Relaxed point defects in MgSe (F-43m)

Each is one defect in a periodic cell, named by the atoms that it adds and removes. Nearby atoms may have rearranged, and its site needn't be the most stable one. Unless it was free, the lattice is the bulk crystal's, which may come from another functional.

V in place of one Mg atom (Mg26Se27V, charge +3), loosely relaxed in HSE06:
54
Lattice="-8.8924 0 8.8924 0 8.8924 8.8924 -8.8924 8.8924 0" pbc="T T T"
Mg -3.05 3.052 0.119
Mg -5.855 5.857 0.11
Mg -3.037 0.112 3.04
Mg -5.924 2.968 2.969
Mg -0.114 3.048 3.046
Mg -8.781 5.851 3.041
Mg -2.972 5.924 2.974
Mg -5.851 8.786 3.042
Se -4.444 4.44 4.447
Se -7.419 7.423 4.463
Se -10.356 10.36 4.466
Mg -8.777 3.044 5.849
Mg -3.047 8.783 5.847
Mg -5.85 0.113 5.851
Mg -2.964 2.967 5.926
Mg -11.837 5.946 5.947
Mg -5.919 5.922 5.919
Mg -0.109 5.858 5.856
Mg -5.948 11.84 5.947
Mg -8.887 8.888 5.974
Se -7.424 4.469 7.423
Se -10.375 7.411 7.409
Se -4.464 7.424 7.421
Se -13.318 10.36 7.427
Se -7.409 10.377 7.41
Se -10.359 13.322 7.425
Mg -5.846 3.047 8.776
Mg -3.036 5.857 8.783
Mg -8.892 5.976 8.892
Mg -11.81 8.889 8.896
Mg -5.973 8.89 8.889
Mg -8.891 11.811 8.894
V -8.888 17.771 8.896
Se -16.476 10.211 10.198
Se -10.22 16.464 10.219
Se -10.361 4.47 10.362
Se -13.322 7.424 10.365
Se -7.41 7.412 10.375
Se -10.375 10.377 10.375
Se -4.465 10.36 10.359
Se -13.337 13.343 10.385
Se -7.422 13.321 10.362
Mg -5.946 5.948 11.837
Mg -8.895 8.891 11.811
Mg -11.838 11.839 11.837
Se -10.364 7.427 13.322
Se -13.34 10.392 13.338
Se -7.426 10.36 13.319
Se -16.292 13.344 13.34
Se -10.386 13.339 13.339
Se -13.337 16.293 13.337
Se -13.341 13.344 16.291
Se -10.196 10.204 16.486
Se -16.455 16.465 16.457

V in place of one Mg atom (Mg26Se27V, charge +2, atomic moments summing to 1 μB), loosely relaxed in HSE06:
54
Lattice="-8.8924 0 8.8924 0 8.8924 8.8924 -8.8924 8.8924 0" pbc="T T T"
Mg -2.997 3.002 0.075
Mg -5.886 5.888 0.077
Mg -3.001 0.078 3.005
Mg -5.933 2.972 2.971
Mg -0.064 3.003 3.001
Mg -8.831 5.894 3.002
Mg -2.961 5.923 2.974
Mg -5.894 8.829 3.001
Se -4.444 4.446 4.447
Se -7.421 7.422 4.452
Se -10.355 10.367 4.458
Mg -5.889 0.077 5.888
Mg -8.828 3.001 5.893
Mg -2.956 2.971 5.923
Mg -11.847 5.939 5.943
Mg -5.931 5.922 5.919
Mg -0.062 5.896 5.891
Mg -2.997 8.829 5.893
Mg -5.934 11.844 5.942
Mg -8.888 8.89 5.962
Se -7.426 4.459 7.417
Se -10.379 7.413 7.41
Se -4.461 7.417 7.408
Se -13.32 10.373 7.414
Se -7.405 10.377 7.411
Se -10.357 13.333 7.419
Mg -5.894 3.003 8.817
Mg -3.005 5.888 8.815
Mg -8.892 5.962 8.892
Mg -11.833 8.891 8.895
Mg -5.951 8.892 8.891
Mg -8.891 11.825 8.894
V -8.89 17.766 8.895
Se -16.407 10.243 10.23
Se -10.295 16.433 10.241
Se -10.359 4.46 10.367
Se -13.324 7.417 10.377
Se -7.405 7.414 10.374
Se -10.379 10.377 10.374
Se -4.463 10.374 10.371
Se -13.339 13.339 10.371
Se -7.425 13.333 10.368
Mg -5.936 5.94 11.842
Mg -8.895 8.892 11.823
Mg -11.85 11.843 11.844
Se -10.363 7.424 13.332
Se -13.339 10.375 13.339
Se -7.427 10.368 13.328
Se -16.294 13.341 13.34
Se -10.382 13.339 13.339
Se -13.337 16.305 13.339
Se -13.337 13.339 16.307
Se -16.383 16.432 16.436
Se -10.268 10.238 16.452

V in place of one Mg atom (Mg26Se27V, charge +1, atomic moments summing to 1.8 μB), relaxed in HSE06:
54
Lattice="-8.8924 0 8.8924 0 8.8924 8.8924 -8.8924 8.8924 0" pbc="T T T"
Mg -2.972 2.976 0.033
Mg -5.909 5.912 0.033
Mg -2.979 0.037 2.98
Mg -5.926 2.967 2.966
Mg -0.031 2.978 2.974
Mg -8.861 5.911 2.983
Mg -2.965 5.93 2.967
Mg -5.916 8.867 2.977
Se -4.445 4.449 4.447
Se -7.412 7.418 4.447
Se -10.368 10.374 4.45
Mg -5.912 0.037 5.912
Mg -8.861 2.974 5.921
Mg -2.963 2.967 5.928
Mg -11.85 5.932 5.935
Mg -5.926 5.929 5.926
Mg -0.032 5.914 5.911
Mg -8.891 8.893 5.942
Mg -2.974 8.868 5.919
Mg -5.932 11.851 5.933
Se -7.414 4.454 7.413
Se -10.375 7.413 7.409
Se -4.448 7.419 7.412
Se -13.334 10.374 7.415
Se -7.409 10.378 7.41
Se -10.369 13.34 7.415
Mg -5.918 2.977 8.858
Mg -8.892 5.943 8.892
Mg -2.982 5.913 8.859
Mg -11.843 8.893 8.893
Mg -5.941 8.893 8.892
Mg -8.891 11.844 8.893
V -8.889 17.765 8.896
Se -16.372 10.311 10.304
Se -10.316 16.363 10.316
Se -10.371 4.455 10.371
Se -13.336 7.419 10.373
Se -7.41 7.413 10.375
Se -10.375 10.378 10.375
Se -4.45 10.375 10.37
Se -13.34 13.338 10.374
Se -7.413 13.339 10.371
Mg -8.893 8.894 11.844
Mg -5.934 5.933 11.85
Mg -11.852 11.851 11.852
Se -10.372 7.419 13.337
Se -13.338 10.376 13.34
Se -7.415 10.375 13.335
Se -16.303 13.339 13.337
Se -10.374 13.336 13.341
Se -13.338 16.303 13.339
Se -13.336 13.337 16.304
Se -10.302 10.307 16.377
Se -16.359 16.364 16.361

V in place of one Mg atom (Mg26Se27V, charge -1, atomic moments summing to 3 μB), relaxed in HSE06:
54
Lattice="-8.8924 0 8.8924 0 8.8924 8.8924 -8.8924 8.8924 0" pbc="T T T"
Mg -2.898 2.894 0.006
V -0.175 0.268 0.146
Mg -2.912 0.011 2.917
Mg -8.895 11.788 2.907
Mg -2.953 5.904 2.952
Mg -5.896 8.862 2.977
Se -4.444 4.434 4.447
Se -7.398 7.391 4.46
Se -10.373 10.374 4.467
Mg -5.932 5.901 5.942
Mg -8.885 8.887 5.924
Mg -2.976 8.862 5.885
Mg -11.845 11.851 5.939
Se -7.408 4.411 7.413
Se -10.37 7.402 7.405
Se -4.447 7.394 7.404
Se -13.332 10.364 7.404
Se -7.403 10.379 7.406
Se -10.364 13.346 7.404
Mg -8.885 5.914 8.886
Mg -11.859 8.88 8.894
Mg -5.919 8.888 8.886
Mg -14.796 11.835 8.918
Mg -8.888 11.865 8.891
Mg -11.824 14.837 8.906
Se -10.362 4.449 10.367
Se -13.327 7.383 10.368
Se -7.402 7.402 10.369
Se -10.373 10.373 10.373
Se -4.46 10.372 10.373
Se -7.401 13.346 10.366
Se -13.328 13.353 10.372
Se -10.378 16.273 10.394
Se -16.184 10.386 10.452
Mg -5.931 11.851 11.843
Mg -8.895 14.835 11.834
Mg -8.89 8.881 11.857
Mg -11.86 11.859 11.862
Mg -14.815 14.813 11.88
Se -10.365 7.382 13.323
Se -13.344 10.378 13.339
Se -7.399 10.365 13.328
Se -16.332 13.338 13.333
Se -10.374 13.357 13.326
Se -13.335 16.331 13.336
Mg -8.905 11.848 14.783
Mg -14.813 11.885 14.817
Mg -11.881 14.813 14.819
Mg -17.733 14.867 14.865
Mg -14.859 17.741 14.859
Se -10.455 10.408 16.155
Se -13.332 13.338 16.338
Se -16.384 16.397 16.378
Mg -14.869 14.871 17.734

V in place of one Mg atom (Mg26Se27V, charge -2, atomic moments summing to 3.2 μB), relaxed in HSE06:
54
Lattice="-8.8924 0 8.8924 0 8.8924 8.8924 -8.8924 8.8924 0" pbc="T T T"
Mg -2.823 2.828 0.056
Mg -0.053 2.835 2.833
Mg -2.897 0.003 2.899
Mg -5.854 8.809 3.037
Se -4.446 4.444 4.445
Se -7.421 7.369 4.459
Se -10.388 10.371 4.48
Mg -5.944 5.91 5.944
Mg -3.037 8.809 5.854
Mg -8.887 8.889 5.92
Mg -11.839 11.866 5.946
Mg -5.995 0.004 5.995
Mg -8.837 2.833 6.063
Se -7.424 4.497 7.427
Se -10.391 7.417 7.393
Se -4.462 7.371 7.42
Se -13.307 10.372 7.397
Se -7.405 10.38 7.405
Se -10.367 13.362 7.417
Mg -6.061 2.834 8.841
V -8.891 0.532 8.894
Mg -8.891 5.973 8.893
Mg -11.863 8.89 8.896
Mg -5.92 8.89 8.888
Mg -8.892 11.868 8.893
Mg -11.812 14.857 8.959
Se -13.365 13.315 10.323
Se -10.304 16.392 10.304
Se -10.357 4.497 10.36
Se -13.324 7.37 10.363
Se -7.394 7.419 10.391
Se -10.38 10.38 10.379
Se -4.477 10.37 10.389
Se -7.418 13.363 10.367
Se -16.103 10.346 10.577
Mg -11.84 5.91 11.84
Mg -5.945 11.866 11.838
Mg -8.961 14.855 11.813
Mg -8.898 8.891 11.865
Mg -11.864 11.895 11.865
Mg -14.803 14.784 11.875
Se -10.364 7.37 13.323
Se -13.339 10.389 13.338
Se -7.396 10.371 13.306
Se -16.353 13.315 13.313
Se -13.339 16.319 13.34
Se -10.322 13.312 13.367
Mg -14.811 11.895 14.815
Mg -11.875 14.781 14.804
Mg -17.716 14.857 14.865
Se -10.57 10.34 16.102
Se -13.308 13.31 16.358
Se -16.373 16.392 16.374
Mg -14.863 14.855 17.716
